Relaxed structures: IrSc on amorphous ZrO2

The learned potential PET-MAD made the oxide and the electrode by melting and quenching. DFT then relaxed the atoms toward forces of 0.1 eV/Å.

A periodic stack of oxide and electrode (Ir31O84Sc31Zr42), relaxed in r2SCAN:
188
Lattice="10.5 0 0 0 10.5 0 0 0 25.027" pbc="T T T"
Zr 0.997 6.031 0.243
O 3.185 7.221 0.224
Zr 9.335 9.298 0.564
Zr 9.973 2.308 0.705
O 8.015 7.554 0.788
O 3.328 0.284 0.983
Zr 6.74 1.029 0.988
O 0.388 4.233 0.964
O 0.207 0.367 1.103
O 5.123 2.584 1.111
O 0.167 7.716 1.16
O 7.92 2.756 1.367
O 5.125 8.459 1.529
O 7.738 9.841 1.749
Zr 6.721 4.439 1.834
O 4.86 5.563 1.767
O 2.478 2.555 1.879
O 2.004 5.947 2.163
O 2.45 8.731 2.306
Zr 1.81 0.12 2.409
Zr 6.95 7.946 2.437
Zr 3.807 7.168 2.634
O 10.296 2.505 2.807
O 7.567 5.911 2.839
O 5.892 0.928 2.928
Zr 1.232 4.083 2.96
Zr 4.251 2.327 3.122
Zr 0.851 7.556 3.237
O 10.379 5.699 3.546
O 0.281 9.565 3.492
O 5.83 3.717 3.585
O 2.905 0.911 3.935
O 5.455 7.386 3.875
O 3.078 3.924 4.001
O 8.466 0.689 4.098
O 8.192 8.126 4.093
O 2.544 7.276 4.36
Zr 9.451 2.427 4.719
Zr 8.792 6.173 4.746
O 8.357 4.159 4.794
Zr 6.586 0.643 4.884
O 0.727 3.461 4.976
O 5.075 9.737 5.136
Zr 9.496 9.589 5.166
O 4.944 1.958 5.253
O 0.018 7.66 5.267
Zr 6.219 3.912 5.539
Zr 5.838 7.932 5.856
Zr 3.578 0.375 5.979
O 10.087 0.96 6.043
O 7.425 2.231 6.047
Zr 2.526 3.855 5.96
O 6.826 5.94 5.96
O 7.494 9.664 6.12
O 1.83 9.768 6.107
O 4.145 7.203 6.417
Zr 2.086 7.726 6.393
O 4.465 4.396 6.475
O 1.817 5.573 6.684
O 2.513 2.031 6.94
Ir 9.696 7.542 7.249
Sc 0.909 0.559 7.552
Sc 4.277 5.865 8.037
Sc 7.6 5.858 8.015
Sc 7.898 2.252 8.076
Sc 7.933 9.315 8.127
Sc 0.674 5.679 8.391
Ir 4.072 10.001 8.38
Sc 3.685 2.087 8.818
Ir 2.689 7.809 9.266
Ir 6.298 0.596 9.382
Ir 6.063 3.983 9.369
Ir 5.988 7.901 9.406
Ir 9.211 4.204 9.534
Ir 9.414 0.662 9.764
Ir 2.718 4.568 9.83
Ir 8.997 7.008 9.869
Sc 0.268 8.746 9.867
Ir 1.981 0.215 9.955
Sc 0.75 2.653 10.571
Sc 4.524 9.847 10.986
Sc 7.859 2.508 11.066
Sc 6.897 6.003 11.186
Sc 3.967 6.698 11.244
Sc 7.701 9.576 11.194
Sc 1.001 5.904 11.577
Sc 4.248 3.481 11.741
Ir 2.297 8.679 12.012
Ir 9.119 5.095 12.098
Ir 2.896 1.091 12.251
Ir 5.886 1.408 12.359
Ir 9.167 7.83 12.44
Sc 0.229 0.08 12.52
Ir 5.825 8.319 12.657
Ir 9.744 2.663 13.04
Ir 5.125 5.481 13.289
Sc 1.807 2.772 13.841
Sc 6.985 3.792 13.946
Sc 0.739 7.689 13.969
Sc 7.905 0.9 14.066
Ir 2.382 5.42 14.129
Sc 4.684 0.132 14.241
Sc 3.885 7.646 14.321
Ir 4.383 2.886 14.405
Sc 7.373 6.91 14.397
Ir 2.107 9.834 14.487
Ir 9.071 9.284 14.638
Sc 10.145 4.835 14.653
Ir 0.141 1.087 15.264
Ir 6.569 9.336 15.558
Ir 8.688 2.74 15.813
Sc 4.72 5.018 16.137
Ir 7.595 5.048 16.184
Ir 9.603 6.843 16.256
Sc 2.576 1.386 16.489
Ir 0.338 9.284 16.532
Sc 1.784 7.018 16.672
Ir 4.944 7.672 16.683
Sc 6.613 1.404 16.872
Ir 3.031 9.342 17.019
Sc 8.276 8.595 17.49
Sc 9.82 1.123 17.844
O 6.318 3.016 18.05
O 4.466 4.748 18.2
O 3.006 1.94 18.502
O 5.272 0.664 18.723
O 7.9 1.121 18.694
O 1.611 4.353 18.674
O 8.176 5.148 18.732
Zr 10.277 5.301 18.689
Zr 6.269 6.157 18.671
O 1.34 6.859 18.723
O 6.818 8.168 18.945
O 9.982 3.024 18.996
Zr 0.604 8.971 19.134
O 0.812 0.64 19.242
Zr 4.742 2.875 19.248
Zr 3.065 5.792 19.334
Zr 7.904 3.219 19.35
Zr 3.373 10.391 19.361
O 8.964 9.361 19.529
Zr 6.757 10.119 19.683
Zr 1.459 2.605 19.863
O 4.845 6.754 20.054
O 6.23 4.415 20.191
O 3.343 3.861 20.467
O 2.313 8.974 20.452
O 10.063 5.456 20.644
O 5.695 2.114 20.916
O 5.095 9.717 20.984
O 2.611 1.182 21.069
O 0.041 8.068 21.139
O 2.667 6.178 21.245
O 8.374 3.066 21.382
O 7.453 0.137 21.635
Zr 8.943 9.082 21.71
O 1.058 3.4 21.793
Zr 5.246 7.643 21.826
O 7.296 7.814 21.899
O 10.06 0.387 22.168
Zr 6.205 3.92 22.168
Zr 1.783 7.821 22.152
Zr 2.773 4.445 22.429
Zr 5.215 0.901 22.53
Zr 9.773 4.689 22.463
O 7.727 5.219 22.562
O 4.813 5.423 22.623
Zr 1.552 0.641 22.762
Zr 8.533 1.601 22.832
O 3.69 8.351 22.848
O 4.208 2.814 23.02
O 1.362 5.905 23.22
O 6.648 2.206 23.375
O 1.358 9.285 23.496
O 3.507 0.44 23.558
O 8.954 8.665 23.72
O 9.543 3.07 23.8
Zr 7.744 6.834 23.931
O 5.698 7.493 23.99
O 9.614 5.945 24.128
O 1.418 1.937 24.301
O 5.76 10.461 24.484
O 3.049 4.448 24.588
O 8.596 0.787 24.797
Zr 4.622 5.833 24.78
Zr 4.061 9.166 24.867
Zr 3.332 2.225 24.98
O 6.616 5.175 24.953

A periodic stack of oxide and electrode (Ir31O84Sc31Zr42), relaxed in r2SCAN:
188
Lattice="10.5 0 0 0 10.5 0 0 0 25.5525" pbc="T T T"
Zr 1.852 3.611 0.171
Zr 6.531 5.749 0.39
O 2.818 1.783 0.565
Zr 9.019 3.379 0.595
O 0.107 4.778 0.829
O 2.799 6.578 0.946
O 10.496 7.251 0.895
Zr 8.952 8.752 0.902
O 7.16 2.671 1.245
O 10.434 2.246 1.313
O 5.307 0.703 1.406
O 0.145 9.82 1.367
O 8.133 4.98 1.677
Zr 1.867 8.384 1.728
O 3.002 10.045 1.803
O 8.124 10.416 2.018
O 5.495 5.159 2.14
O 2.651 3.7 2.28
O 8.31 7.539 2.523
Zr 10.055 0.775 2.615
Zr 3.444 1.572 2.587
Zr 9.982 6.095 2.597
Zr 3.544 5.698 2.677
Zr 6.913 3.77 3.055
Zr 6.5 0.461 3.248
O 1.507 1.213 3.216
O 3.366 7.672 3.227
O 0.501 7.981 3.184
O 1.463 5.776 3.365
O 5.418 2.47 3.494
O 8.159 2.029 3.619
O 10.053 4.201 3.62
O 4.432 0.232 3.949
O 6.347 9.047 3.939
Zr 1.571 3.814 4.256
O 7.488 5.125 4.505
Zr 7.484 7.386 4.524
O 10.059 0.17 4.588
O 3.504 4.915 4.573
O 2.964 2.274 4.746
O 9.563 6.641 4.746
O 2.01 9.291 4.816
Zr 4.215 8.816 4.853
Zr 1.221 7.323 4.971
Zr 1.622 0.7 5.304
O 5.578 7.022 5.277
O 6.759 0.818 5.455
O 0.284 2.486 5.491
Zr 9.365 4.661 5.549
Zr 8.817 1.469 5.605
Zr 4.787 1.729 5.643
O 1.011 5.058 5.834
O 3.107 7.286 5.934
Zr 4.458 5.625 6.255
O 7.903 8.227 6.334
O 4.96 3.583 6.548
O 8.384 3.197 6.607
O 8.848 0.213 7.125
O 0.717 7.529 7.054
Ir 3.853 0.035 7.205
Sc 6.901 9.889 7.203
O 9.346 5.545 7.396
Sc 1.117 5.449 7.873
Zr 9.194 7.59 7.885
Sc 2.685 8.179 7.851
Sc 4.542 3.196 8.523
Sc 8.419 3.657 8.655
Ir 3.682 5.76 8.788
Sc 9.432 0.361 9.029
Ir 5.012 10.172 9.401
Sc 2.193 1.023 9.495
Ir 7.491 9.179 9.679
Ir 6.834 1.564 9.752
Ir 2.08 3.766 9.927
Ir 6.405 4.647 10.032
Sc 5.301 7.507 10.025
Ir 0.156 8.592 9.962
Ir 10.275 5.17 10.119
Ir 8.096 6.519 10.126
Ir 10.306 2.479 10.431
Ir 2.809 9.053 10.512
Ir 4.403 1.827 10.791
Sc 1.998 6.565 10.854
Sc 4.269 4.519 11.436
Ir 8.459 0.538 11.556
Sc 8.774 8.356 11.959
Sc 0.547 10.275 11.989
Sc 7.096 2.889 12.062
Sc 5.851 10.251 12.164
Sc 1.918 2.847 12.375
Ir 3.031 0.333 12.535
Sc 6.955 6.01 12.508
Sc 10.226 5.252 12.642
Ir 4.639 7.043 12.701
Ir 9.773 2.22 13.034
Ir 4.6 2.38 13.47
Ir 2.362 5.448 13.484
Sc 2.426 8.261 13.56
Ir 6.627 8.495 13.919
Sc 8.513 10.461 14.177
Ir 8.467 4.134 14.302
Ir 8.669 6.777 14.337
Sc 4.845 4.896 14.398
Ir 10.481 8.634 14.435
Sc 1.53 0.881 14.706
Ir 0.666 3.674 14.782
Ir 4.127 10.076 14.785
Sc 6.575 2.504 15.265
Sc 0.556 6.206 15.517
Ir 3.162 3.385 15.665
Ir 9.381 2.004 15.798
Sc 5.036 7.739 15.776
Ir 6.851 5.572 15.942
Ir 6.456 10.315 16.222
Ir 2.97 6.311 16.27
Ir 10.149 10.127 16.503
Sc 8.032 8.212 16.613
Sc 2.273 9.085 16.734
Sc 4.188 1.099 16.826
Sc 8.707 4.159 17.108
Sc 1.09 2.878 17.203
Sc 4.737 4.542 17.53
Sc 8.339 1.194 18.136
O 0.133 4.439 18.113
O 3.831 10.126 18.279
O 7.984 8.681 18.713
O 1.613 8.599 18.797
Zr 10.095 9.12 18.812
Zr 2.429 6.546 18.856
Zr 5.981 9.627 18.884
O 5.426 3.078 19
O 8.36 3.206 18.954
O 3.527 4.869 19.278
O 9.713 6.871 19.362
O 9.659 0.454 19.625
O 7.049 0.627 19.766
Zr 9.991 4.893 19.946
O 6.061 7.683 19.887
Zr 2.897 9.717 20.079
O 3.508 7.648 20.217
Zr 3.8 3.121 20.257
O 2.563 1.462 20.365
Zr 6.886 3.455 20.401
O 1.325 5.735 20.417
Zr 7.974 7.306 20.438
O 8.037 5.225 20.568
O 4.737 10.051 20.776
O 9.218 8.832 21.234
Zr 8.498 0.357 21.283
O 5.472 4.734 21.329
Zr 4.976 6.869 21.499
O 5.212 2.288 21.597
O 0.131 3.754 21.613
O 1.526 9.909 21.6
O 7.998 2.383 21.765
O 2.823 3.442 22.101
Zr 1.669 1.502 22.279
O 6.953 7.205 22.3
O 10.136 0.975 22.445
Zr 1.667 5.274 22.366
O 6.989 10.079 22.53
Zr 5.146 0.449 22.566
O 10.226 6.38 22.582
Zr 0.341 8.422 22.553
O 2.036 7.395 22.766
O 3.773 5.699 22.863
O 4.661 8.176 23.005
Zr 9.463 2.858 23.122
Zr 4.815 3.792 23.344
O 3.169 0.732 23.379
O 0.936 2.728 24.009
Zr 6.57 8.359 23.962
O 5.645 1.985 24.091
O 9.066 4.458 24.331
O 10.045 8.42 24.303
O 6.27 4.686 24.369
O 1.5 5.525 24.415
Zr 3.274 7.018 24.473
O 5.322 10.066 24.546
O 8.526 1.922 24.715
Zr 10.032 6.241 24.682
O 3.607 4.076 24.928
O 2.524 8.815 25.138
O 7.968 7.052 25.209
O 7.682 9.667 25.15
O 5.297 7.211 25.295
Zr 3.558 0.033 25.451
Zr 6.782 1.033 25.47

A periodic stack of oxide and electrode (Ir31O84Sc31Zr42), relaxed in r2SCAN:
188
Lattice="10.5 0 0 0 10.5 0 0 0 25.1591" pbc="T T T"
Zr 3.59 4.305 0.132
O 5.293 5.569 0.134
O 9.164 3.317 0.202
Zr 7.289 2.366 0.257
O 1.338 8.379 0.281
O 0.431 1.045 0.824
O 2.569 5.919 1.007
O 7.666 6.12 1.044
O 5.751 0.468 1.142
O 8.256 0.656 1.097
O 2.961 0.008 1.211
O 10.361 6.042 1.545
Zr 5.661 6.96 1.626
O 0.961 3.614 1.664
O 7.089 8.542 1.72
O 4.268 8.373 1.859
Zr 2.085 1.875 2.039
O 7.106 3.336 2.029
Zr 9.379 4.108 2.121
O 3.624 3.759 2.168
Zr 1.972 8.872 2.251
O 10.127 8.894 2.263
Zr 8.795 7.304 2.37
Zr 9.646 0.378 2.479
Zr 1.927 5.189 2.878
Zr 5.047 10.045 2.888
O 1.252 0.192 3.142
O 3.924 1.32 3.207
O 9.643 2.357 3.188
Zr 5.392 2.921 3.174
O 8.478 5.441 3.301
O 1.831 7.221 3.411
O 5.909 6.635 3.52
O 6.347 1.244 3.901
O 1.932 2.53 4.09
O 0.254 4.659 4.078
O 3.358 9.437 4.06
O 8.741 7.67 4.404
O 6.184 9.337 4.378
O 2.968 5.294 4.631
O 9.023 0.258 4.652
O 5.115 3.753 4.802
Zr 2.645 0.666 4.866
Zr 0.081 2.665 5.044
Zr 9.299 5.819 5.185
Zr 6.512 7.508 5.263
Zr 7.195 0.323 5.464
Zr 2.827 7.171 5.531
O 0.831 0.772 5.818
O 7.395 5.806 5.981
O 9.187 3.829 6.059
O 1.324 8.482 6.083
Zr 10.084 9.531 6.129
Zr 3.388 3.934 6.158
O 4.717 7.734 6.155
O 3.528 1.602 6.436
O 1.33 3.273 6.534
O 7.716 8.971 6.454
O 10.217 6.488 6.824
O 7.062 1.815 6.909
Zr 7.226 3.995 7.018
O 5.189 3.819 7.321
Sc 0.2 4.607 7.691
Sc 1.508 1.41 7.882
Ir 2.728 5.805 7.913
Sc 4.969 1.785 8.002
Sc 0.957 7.706 8.177
Sc 4.449 7.91 8.283
Sc 7.742 8.728 8.546
Ir 10.116 10.091 8.638
Sc 8.185 1.515 8.806
Sc 5.016 4.735 9.155
Ir 7.941 4.388 9.391
Ir 5.626 10.146 9.418
Ir 10.461 2.982 9.629
Ir 2.608 3.192 9.567
Ir 2.55 9.684 9.575
Ir 6.585 6.727 9.913
Ir 0.919 5.547 10.081
Ir 6.148 2.584 10.316
Ir 3.239 6.61 10.418
Sc 3.787 1.141 10.872
Ir 9.146 6.374 10.889
Ir 9.257 9.004 10.886
Sc 0.664 0.935 11.065
Sc 1.119 8.166 11.371
Sc 4.476 8.695 11.386
Ir 8.648 2.333 11.525
Sc 7.115 0.163 11.553
Sc 3.379 4.198 11.757
Sc 0.082 4.187 12.249
Sc 7.27 4.659 12.24
Ir 5.238 6.321 12.166
Ir 7.254 7.947 12.312
Ir 5.379 2.295 12.766
Ir 2.428 10.141 12.861
Sc 9.658 9.98 13.32
Sc 2.858 6.805 13.539
Ir 0.084 1.933 13.617
Sc 9.347 6.906 13.673
Sc 2.885 2.135 14.024
Ir 4.656 4.592 14.018
Sc 7.811 2.055 14.091
Sc 4.855 10.416 14.118
Ir 1.913 4.469 14.393
Ir 0.966 8.458 14.381
Ir 7.364 9.708 14.424
Sc 6.187 7.15 14.628
Ir 9.575 4.376 14.794
Ir 6.999 4.468 15.119
Ir 1.291 0.358 15.421
Ir 5.425 2.238 15.559
Ir 9.217 0.772 15.93
Ir 3.724 6.474 15.923
Sc 0.864 6.252 16.022
Sc 0.571 2.865 16.264
Ir 8.483 6.218 16.348
Ir 4.414 8.831 16.3
Sc 4.052 4.061 16.565
Sc 8.931 8.726 16.591
Sc 3.36 0.834 16.875
Sc 6.356 0.087 16.954
Sc 8.011 3.039 17.117
Sc 6.312 7.142 17.701
O 1.184 6.055 18.024
O 7.269 8.991 18
O 10.367 2.657 18.259
Zr 0.321 0.401 18.352
O 2.301 10.343 18.408
O 9.923 9.014 18.526
O 4.099 4.127 18.617
O 5.066 0.681 18.704
Zr 4.032 9.351 18.917
O 7.186 3.341 18.966
Zr 2.934 5.805 19.026
Zr 10.271 6.963 19.099
O 4.376 7.292 19.144
Zr 5.284 2.633 19.462
O 6.751 6.259 19.498
O 9.597 5.126 19.782
Zr 8.026 9.268 19.868
O 8.91 0.513 20.122
O 1.636 7.614 20.133
O 1.003 1.324 20.213
Zr 0.134 3.234 20.178
O 1.637 4.574 20.276
O 5.93 8.907 20.339
Zr 7.712 4.734 20.436
O 9.034 7.734 20.692
O 3.774 2.557 20.918
O 3.48 10.053 20.9
O 3.732 5.755 21.019
Zr 5.41 6.837 21.007
O 5.9 4.043 21.105
O 6.284 1.415 21.285
O 8.893 3.084 21.305
Zr 2.431 1.274 21.67
Zr 2.225 8.328 21.92
Zr 8.35 1.199 22.007
O 7.638 9.623 22.036
O 7.213 6.196 22.122
Zr 5.333 9.983 22.087
Zr 2.382 4.749 22.211
O 4.357 8.083 22.24
O 1.257 2.934 22.337
Zr 5.475 2.845 22.699
O 0.246 8.556 22.699
Zr 8.801 7.928 22.785
O 4.233 1.165 22.948
O 1.98 6.614 23.006
O 2.096 10.164 23.035
O 3.996 4.167 23.242
O 9.898 1.206 23.34
O 7.064 3.758 23.72
O 7.069 1.067 23.781
O 9.431 6.285 23.944
O 7.058 7.762 24.134
O 5.261 9.667 24.128
O 1.544 4.54 24.272
Zr 7.303 5.719 24.281
Zr 0.463 10.058 24.302
O 9.044 9.292 24.429
Zr 0.542 2.641 24.477
Zr 0.871 6.449 24.871
Zr 4.201 0.76 24.975
O 5.165 2.654 25.055
Zr 7.136 9.652 25.07
O 2.643 2.317 25.152

A periodic stack of oxide and electrode (Ir31O84Sc31Zr42), relaxed in r2SCAN:
188
Lattice="10.5 0 0 0 10.5 0 0 0 24.8601" pbc="T T T"
Zr 6.693 8.449 0.087
O 8.384 2.539 0.163
O 5.772 3.573 0.157
Zr 7.48 4.976 0.191
O 1.881 5.454 0.197
O 7.844 10.131 0.234
Zr 6.442 1.59 0.34
Zr 1.017 7.433 0.397
O 1.7 9.463 0.481
Zr 3.779 9.48 0.629
Zr 4.021 5.349 0.737
O 7.985 7.026 1.031
O 0.164 3.528 1.089
O 10.328 0.87 1.222
O 3.227 7.308 1.188
O 10.12 8.756 1.48
O 4.747 1.052 1.663
O 5.474 8.879 1.755
O 3.128 3.849 1.856
O 7.749 4.298 2.118
O 0.142 6.291 2.094
Zr 9.237 2.334 2.205
O 7.318 1.417 2.288
O 5.08 5.873 2.421
Zr 1.231 4.578 2.457
Zr 0.937 10.078 2.549
Zr 9.004 7.461 2.698
O 2.885 9.275 2.769
O 1.934 1.32 3.138
Zr 3.746 2.218 3.084
Zr 3.986 7.459 3.207
Zr 6.286 10.374 3.174
O 7.982 9.138 3.385
O 10.381 3.499 3.519
O 9.966 0.869 3.71
Zr 6.514 4.796 3.677
O 2.312 6.446 3.791
O 4.947 3.552 4.018
O 7.703 6.492 4.067
O 0.053 8.633 4.109
O 4.804 0.806 4.248
O 5.316 8.69 4.323
O 2.331 3.592 4.475
Zr 0.848 2.113 4.914
O 7.365 0.526 4.999
O 5.03 6.079 5.001
O 7.501 3.688 5.096
Zr 9.066 9.962 5.085
Zr 1.219 7.294 5.396
Zr 3.746 4.552 5.698
Zr 6.607 7.454 5.664
Zr 4.219 9.997 5.719
O 2.58 8.759 5.836
O 10.093 3.105 6.1
O 10.302 6.062 6.144
O 0.049 0.465 6.173
Zr 6.679 2.083 6.256
O 8.324 8.479 6.32
O 2.459 6.025 6.421
Zr 8.852 4.702 6.459
O 5.125 3.38 6.685
O 7.123 5.902 6.781
O 5.286 0.665 6.936
O 5.269 8.482 6.854
Sc 1.59 10.258 7.412
Sc 9.92 1.867 7.725
Sc 3.465 7.492 7.657
Sc 4.099 1.974 8.102
Sc 1.004 5.395 8.056
Sc 6.199 4.712 8.185
Sc 9.096 8.017 8.321
Sc 5.774 9.74 8.502
Ir 7.495 2.209 8.675
Ir 3.51 4.749 8.706
Ir 1.677 2.668 8.79
Ir 1.134 8.041 8.955
Ir 9.032 4.451 9.088
Ir 3.262 9.703 9.337
Ir 8.355 10.397 9.416
Ir 5.252 6.762 9.619
Ir 0.285 10.431 9.839
Ir 5.405 1.258 10.358
Ir 10.46 6.309 10.454
Sc 10.159 2.468 10.738
Sc 2.901 6.582 10.723
Ir 7.063 8.568 10.712
Sc 2.622 1.237 10.832
Sc 7.6 5.978 10.825
Sc 4.701 3.979 10.872
Ir 1.929 4.066 11.09
Ir 7.269 3.08 11.181
Ir 1.815 8.789 11.576
Sc 4.66 9.337 11.62
Sc 9.594 8.483 11.688
Sc 7.709 0.58 11.961
Ir 9.357 4.521 12.03
Ir 5.37 6.732 12.217
Ir 0.264 0.528 12.491
Sc 0.974 5.954 13.001
Sc 4.879 1.754 13.059
Ir 3.672 5 13.087
Ir 2.877 0.151 13.431
Sc 1.595 2.792 13.425
Sc 6.987 8.206 13.645
Ir 9.167 2.362 13.742
Sc 7.015 4.256 13.691
Sc 3.601 7.822 14.131
Sc 0.884 9.028 14.128
Ir 8.752 10.276 14.189
Ir 9.525 4.996 14.606
Ir 9.433 7.562 14.66
Ir 5.354 10.067 14.652
Ir 5.46 6.179 14.911
Ir 4.788 3.413 14.961
Ir 0.737 0.873 15.235
Ir 2.303 4.574 15.287
Sc 7.039 1.492 15.55
Sc 3.371 1.042 16.018
Sc 0.047 3.175 16.076
Sc 7.8 6.113 16.309
Sc 0.953 6.536 16.277
Ir 7.414 8.843 16.365
Sc 9.814 9.631 16.527
Ir 2.116 9.046 16.622
Sc 4.978 8.267 16.938
Sc 4.593 4.903 17.097
O 7.238 1.703 17.547
O 0.158 2.93 18.058
O 3.071 1.36 18.165
O 7.552 5.349 18.237
O 0.467 6.353 18.323
O 4.956 6.697 18.374
O 10.041 10.034 18.547
Zr 0.922 1.079 18.563
O 5.438 3.531 18.569
O 5.36 9.692 18.551
Zr 7.337 10.268 18.596
O 2.949 4.706 18.657
Zr 7.496 3.252 18.87
Zr 0.802 8.324 18.875
Zr 0.646 4.517 19.313
Zr 7.031 6.995 19.329
Zr 3.568 10.008 19.323
Zr 3.715 2.896 19.435
O 8.444 1.474 19.68
O 2.65 7.984 19.748
O 9.261 4.2 19.935
Zr 3.73 6.159 19.95
O 7.928 8.741 19.97
O 1.646 2.648 20.171
O 1.704 10.486 20.426
O 3.979 1.292 20.674
O 5.686 6.469 20.758
O 6.896 3.34 20.925
O 1.519 5.481 20.892
O 6.387 0.212 20.974
O 8.411 6.486 21.002
O 0.295 8.3 21.034
O 4.077 4.212 21.063
O 4.219 9.185 21.174
Zr 7.941 1.3 21.577
Zr 8.389 4.61 21.777
Zr 8.947 8.297 21.84
Zr 2.248 8.617 21.81
O 3.474 6.83 21.909
Zr 2.014 1.577 22.066
Zr 4.88 0.221 22.331
O 9.195 2.797 22.278
O 8.888 10.263 22.497
Zr 5.255 3.479 22.593
Zr 2.173 5.386 22.816
Zr 5.375 6.788 22.788
O 1.409 3.493 22.924
O 6.686 5.004 22.916
O 2.758 10.261 22.914
O 3.811 2.086 23.012
O 7.045 8.014 22.976
O 6.451 1.819 23.052
O 1.608 7.306 23.336
O 0.464 1.134 23.445
O 4.084 5.026 23.536
O 9.157 4.927 23.78
O 9.877 8.227 23.829
Zr 10.247 3.001 24.03
O 4.573 8.252 24.011
O 5.382 10.444 24.381
Zr 9.805 10.13 24.48
O 5.88 6.319 24.848

A periodic stack of oxide and electrode (Ir31O84Sc31Zr42), relaxed in r2SCAN:
188
Lattice="10.5 0 0 0 10.5 0 0 0 24.8873" pbc="T T T"
Zr 1.868 7.5 0.174
Zr 9.569 0.024 0.288
Zr 7.335 3.176 0.413
Zr 9.719 5.494 0.611
O 3.119 3.851 0.671
O 0.539 9.226 0.86
O 5.784 9.868 0.943
O 3.065 1.069 0.98
O 0.648 3.878 1.152
O 3.449 6.337 1.158
O 3.036 8.856 1.238
O 8.423 1.447 1.306
O 0.48 1.313 1.423
O 5.855 4.44 1.437
O 5.857 1.841 1.541
O 6.071 7.261 1.515
O 0.862 6.469 1.643
O 8.382 9.294 1.579
O 8.487 4.108 1.953
O 8.815 6.637 2.06
Zr 1.86 10.329 2.135
Zr 2.176 4.984 2.222
Zr 6.977 0.132 2.385
Zr 4.302 7.874 2.563
Zr 10.045 2.753 2.699
Zr 7.033 5.819 2.766
Zr 5.319 3.038 3.124
Zr 9.272 8.279 3.262
O 5.625 9.223 3.492
O 3.594 4.265 3.596
O 0.416 4.4 3.59
O 2.792 6.858 3.732
O 3.021 9.585 3.665
O 0.428 9.687 3.714
O 3.881 1.738 3.777
O 1.355 1.905 3.837
O 5.31 6.578 3.876
O 6.342 1.309 4.027
O 6.64 4.236 4.087
O 8.099 9.737 4.096
O 9.209 1.746 4.242
O 7.851 7.085 4.269
O 0.073 7.24 4.499
Zr 4.537 0.064 4.776
Zr 1.819 8.303 5.035
Zr 0.385 0.876 5.276
Zr 2.858 2.793 5.282
Zr 0.099 5.42 5.34
Zr 3.897 5.762 5.308
Zr 6.395 8.056 5.325
Zr 7.741 0.714 5.565
O 2.07 4.706 5.681
O 3.923 8.689 5.815
O 4.597 3.804 6.047
O 6.131 10.057 6.019
O 3.833 1.181 6.321
O 8.946 4.823 6.39
O 5.698 6.318 6.384
O 1.341 9.871 6.354
O 1.327 2.216 6.542
Zr 6.813 4.444 6.482
O 6.999 2.315 6.621
O 9.445 0.873 6.761
Ir 1.802 6.428 7.052
Ir 7.391 9.004 7.561
Sc 3.188 9.513 7.644
Sc 5.049 2.302 7.774
Sc 10.339 9.983 8.15
Sc 8.346 2.034 8.345
Sc 9.367 5.279 8.406
Sc 6.007 6.966 8.415
Sc 1.59 2.414 8.747
Ir 1.146 7.751 9.008
Ir 9.019 7.783 9.043
Ir 6.616 4.389 9.056
Ir 5.64 9.978 9.168
Sc 3.115 5.728 9.363
Ir 3.681 1.108 9.649
Ir 8.119 10.384 9.775
Ir 3.889 8.206 9.9
Ir 6.377 1.834 10.243
Ir 4.211 3.597 10.23
Ir 10.374 1.322 10.3
Ir 8.814 3.589 10.394
Sc 1.991 10.042 10.764
Sc 8.161 6.086 11.114
Ir 5.385 6.227 11.111
Sc 6.615 8.675 11.284
Sc 9.897 8.844 11.254
Sc 0.625 4.386 11.374
Ir 1.633 6.976 11.438
Ir 2.15 2.235 11.732
Ir 6.585 4.019 11.805
Ir 4.526 10.197 11.799
Sc 8.325 1.425 12.198
Sc 3.457 4.832 12.483
Sc 4.784 2.174 12.574
Ir 0.236 0.448 12.829
Sc 3.704 7.858 12.809
Ir 8.809 4.537 13.272
Ir 8.416 9.169 13.267
Ir 0.992 8.464 13.545
Sc 2.71 0.229 13.798
Ir 1.228 5.604 13.792
Sc 6.11 10.11 13.947
Sc 6.267 6.177 13.988
Sc 0.348 2.74 14.056
Ir 6.532 3.466 14.299
Sc 9.494 6.911 14.347
Ir 2.956 3.182 14.59
Ir 3.693 6.033 15.01
Ir 4.307 8.947 15.34
Sc 9.744 10.29 15.335
Ir 5.11 1.481 15.374
Ir 7.325 8.288 15.627
Ir 7.832 1.701 15.732
Sc 8.528 4.234 15.946
Sc 2.049 7.93 15.901
Sc 4.856 4.021 16.257
Sc 1.577 4.504 16.354
Sc 2.742 1.274 16.584
Ir 0.098 2.269 16.859
Sc 5.106 7.166 17.025
Sc 6.225 10.242 17.056
Sc 8.399 7.558 17.802
O 3.064 7.476 18.107
O 2.487 0.037 18.177
Zr 8.27 2.005 18.226
O 8.173 4.251 18.262
O 4.722 5.016 18.334
O 1.584 5.035 18.398
O 6.673 6.869 18.74
O 6.91 0.642 18.76
O 4.915 9.55 18.947
Zr 10.185 4.421 19.003
O 9.74 6.52 19
Zr 1.123 1.279 19.216
Zr 6.485 4.811 19.338
Zr 3.077 5.82 19.415
Zr 2.904 9.025 19.428
O 3.155 2.008 19.762
O 9.754 2.387 19.804
Zr 5.199 1.042 19.877
O 6.312 2.879 19.949
O 8.386 8.8 19.908
O 0.946 9.736 20.04
Zr 6.254 8.359 20.148
Zr 10.196 7.954 20.443
O 4.367 7.488 20.62
O 1.68 7.108 20.666
O 0.278 4.353 20.963
O 2.868 4.727 21.071
O 6.246 10.194 21.084
O 6.196 5.324 21.219
O 1.137 1.684 21.334
O 3.22 9.775 21.334
O 4.856 1.814 21.703
Zr 2.999 2.767 21.746
O 8.264 4.1 21.702
O 9.694 6.584 21.834
O 8.253 1.521 22.044
Zr 8.105 10.028 21.951
Zr 9.856 2.829 22.125
O 7.108 7.927 22.058
O 10.063 9.39 22.113
Zr 6.329 3.184 22.19
Zr 1.222 5.641 22.246
Zr 1.389 10.345 22.291
Zr 7.807 5.998 22.559
Zr 3.93 8.11 22.585
O 4.358 3.837 23.033
O 1.355 3.622 23.14
O 2.883 1.327 23.382
O 2.941 6.396 23.426
O 2.138 8.818 23.441
O 5.02 9.512 23.572
O 0.159 1.096 23.708
O 6.616 4.557 23.82
O 5.352 6.959 23.78
O 6.287 1.944 23.937
O 8.013 9.804 23.95
O 0.45 6.258 24.053
O 9.083 3.773 24.236
O 8.159 6.721 24.418
Zr 4.586 5.143 24.525
Zr 4.755 0.746 24.619
Zr 6.662 8.276 24.678
Zr 1.724 2.413 24.862
